Relaxed structures: Pt(001) on La2SiO5(−101) (X1 oxyorthosilicate structure)

The metal film is strained to fit the substrate, and the learned potential PET-MAD placed it. DFT then relaxed the substrate's upper half and the film's two nearest planes, with the rest of the film rigid.

The substrate's slab alone (32 La, 80 O and 16 Si atoms), relaxed in r2SCAN+rVV10:
128
Lattice="-9.7047 7.4629 0 -9.7047 -7.4629 0 0 0 30.405" pbc="T T F"
O -10.854 0.616 5.5
O -1.15 0.617 5.5
O -14.303 -3.569 5.761
O -14.304 3.894 5.761
O -7.136 -4.725 5.928
O -7.136 2.738 5.928
O -12.169 -1.864 6.047
O -2.465 -1.864 6.047
O -16.858 -0.92 6.165
O -7.154 -0.92 6.165
La -8.573 -6.558 6.425
La -12.216 -4.778 6.361
La -8.573 0.905 6.425
La -12.216 2.685 6.361
Si -11.403 -0.537 6.542
Si -1.699 -0.537 6.542
Si -15.403 3.066 6.633
Si -5.698 3.067 6.633
La -14.547 -1.312 6.825
La -4.842 -1.312 6.825
La -8.412 -2.763 6.858
La -8.412 4.7 6.858
O -9.968 -4.585 7.126
O -9.968 2.878 7.126
O -14.626 1.775 7.206
O -4.922 1.775 7.206
O -10.046 -0.945 7.402
O -10.046 6.517 7.402
O -12.476 0.322 7.454
O -2.771 0.322 7.454
O -6.142 -3.252 7.765
O -6.142 4.211 7.765
O -12.368 -4.26 8.635
O -12.368 3.203 8.635
O -8.469 -6.477 8.927
O -15.762 -0.319 8.937
O -6.057 -0.319 8.937
O -8.469 0.986 8.927
O -13.64 -1.86 9.116
O -3.936 -1.86 9.116
O -8.627 -2.799 9.195
O -8.627 4.664 9.195
La -13.679 1.092 9.443
La -3.975 1.091 9.443
La -10.063 -4.665 9.576
La -10.063 2.798 9.576
Si -12.899 -3.145 9.734
Si -12.899 4.317 9.734
Si -16.83 0.577 9.789
Si -7.126 0.577 9.789
La -9.979 -0.925 9.946
La -9.979 6.537 9.946
La -16.055 -2.574 10.086
La -6.351 -2.574 10.086
O -11.371 0.945 10.34
O -1.666 0.945 10.34
O -16.083 1.868 10.385
O -6.379 1.868 10.385
O -13.946 -4.008 10.637
O -11.535 -2.76 10.556
O -13.946 3.455 10.637
O -11.535 4.703 10.556
O -17.392 -0.508 10.896
O -7.688 -0.508 10.896
O -13.794 0.476 11.825
O -4.089 0.476 11.825
O -7.572 -3.466 12.092
O -7.572 3.997 12.092
O -9.983 -4.705 12.17
O -9.983 2.757 12.17
O -15.14 -1.877 12.337
O -5.435 -1.877 12.337
O -10.145 -0.952 12.378
O -10.145 6.51 12.378
La -15.164 2.565 12.633
La -5.459 2.565 12.633
La -11.531 0.919 12.777
La -1.827 0.919 12.777
Si -14.383 -0.591 12.933
Si -4.678 -0.591 12.933
Si -8.62 -4.325 12.997
Si -8.62 3.138 12.997
La -11.453 -2.803 13.149
La -11.453 4.66 13.149
La -17.542 -1.097 13.277
La -7.837 -1.097 13.277
O -12.889 -4.671 13.524
O -12.889 2.792 13.524
O -7.882 -5.614 13.611
O -7.882 1.849 13.611
O -13.049 -1.005 13.808
O -3.345 -1.005 13.808
O -15.454 0.315 13.773
O -5.749 0.316 13.773
O -9.149 -3.211 14.097
O -9.149 4.252 14.097
O -5.667 -4.219 14.95
O -5.667 3.244 14.95
O -18.752 -0.34 15.27
O -9.047 -0.341 15.27
O -11.472 0.939 15.321
O -1.767 0.939 15.321
O -16.592 -1.782 15.511
O -6.887 -1.782 15.511
O -11.543 -2.887 15.602
O -11.543 4.576 15.602
La -13.104 -4.707 15.861
La -16.675 1.304 15.894
La -6.971 1.304 15.894
La -13.104 2.756 15.861
Si -6.112 -3.075 16.082
Si -6.112 4.388 16.082
Si -10.116 -6.938 16.181
Si -10.115 0.525 16.181
La -12.947 -0.91 16.301
La -3.242 -0.91 16.301
La -9.305 -2.693 16.372
La -9.305 4.769 16.372
O -14.366 0.915 16.554
O -4.661 0.915 16.554
O -9.342 -5.615 16.677
O -9.342 1.848 16.677
O -14.381 -2.748 16.789
O -4.676 -2.748 16.789
O -7.208 -3.906 16.953
O -7.208 3.557 16.953
O -10.67 -0.621 17.226
O -0.965 -0.621 17.226

The strained film alone (72 Pt atoms), relaxed in r2SCAN+rVV10:
72
Lattice="-9.7047 7.4629 0 -9.7047 -7.4629 0 0 0 30.405" pbc="T T F"
Pt -9.5 -6.656 19.749
Pt -12.735 -4.169 19.749
Pt -10.039 -3.754 19.748
Pt -7.343 -3.339 19.749
Pt -4.647 -2.925 19.749
Pt -15.97 -1.681 19.749
Pt -13.274 -1.266 19.748
Pt -10.578 -0.852 19.749
Pt -7.882 -0.437 19.749
Pt -5.187 -0.023 19.748
Pt -2.491 0.392 19.749
Pt -16.509 1.221 19.749
Pt -13.813 1.636 19.749
Pt -11.117 2.051 19.749
Pt -8.421 2.465 19.749
Pt -5.726 2.88 19.749
Pt -11.656 4.953 19.749
Pt -8.961 5.367 19.749
Pt -11.117 -5.411 21.581
Pt -8.421 -4.997 21.581
Pt -14.352 -2.924 21.581
Pt -11.656 -2.509 21.581
Pt -8.96 -2.094 21.581
Pt -6.264 -1.68 21.581
Pt -3.569 -1.265 21.581
Pt -17.587 -0.436 21.581
Pt -14.891 -0.021 21.581
Pt -12.195 0.393 21.581
Pt -9.499 0.808 21.581
Pt -6.803 1.222 21.581
Pt -4.108 1.637 21.581
Pt -15.43 2.881 21.581
Pt -12.734 3.295 21.581
Pt -10.038 3.71 21.581
Pt -7.343 4.125 21.581
Pt -10.578 6.612 21.581
Pt -9.498 -6.653 23.433
Pt -12.733 -4.165 23.433
Pt -10.037 -3.751 23.433
Pt -7.341 -3.336 23.433
Pt -4.646 -2.921 23.433
Pt -15.968 -1.678 23.433
Pt -13.272 -1.263 23.433
Pt -10.576 -0.848 23.433
Pt -7.881 -0.434 23.433
Pt -5.185 -0.019 23.433
Pt -2.489 0.395 23.433
Pt -16.507 1.225 23.433
Pt -13.811 1.639 23.433
Pt -11.115 2.054 23.433
Pt -8.42 2.469 23.433
Pt -5.724 2.883 23.433
Pt -11.655 4.956 23.433
Pt -8.959 5.371 23.433
Pt -11.115 -5.409 25.395
Pt -8.42 -4.994 25.395
Pt -14.35 -2.921 25.395
Pt -11.655 -2.507 25.395
Pt -8.959 -2.092 25.395
Pt -6.263 -1.678 25.395
Pt -3.567 -1.263 25.395
Pt -17.585 -0.434 25.395
Pt -14.889 -0.019 25.395
Pt -12.194 0.396 25.395
Pt -9.498 0.81 25.395
Pt -6.802 1.225 25.395
Pt -4.106 1.639 25.395
Pt -15.429 2.883 25.395
Pt -12.733 3.298 25.395
Pt -10.037 3.712 25.395
Pt -7.341 4.127 25.395
Pt -10.576 6.615 25.395
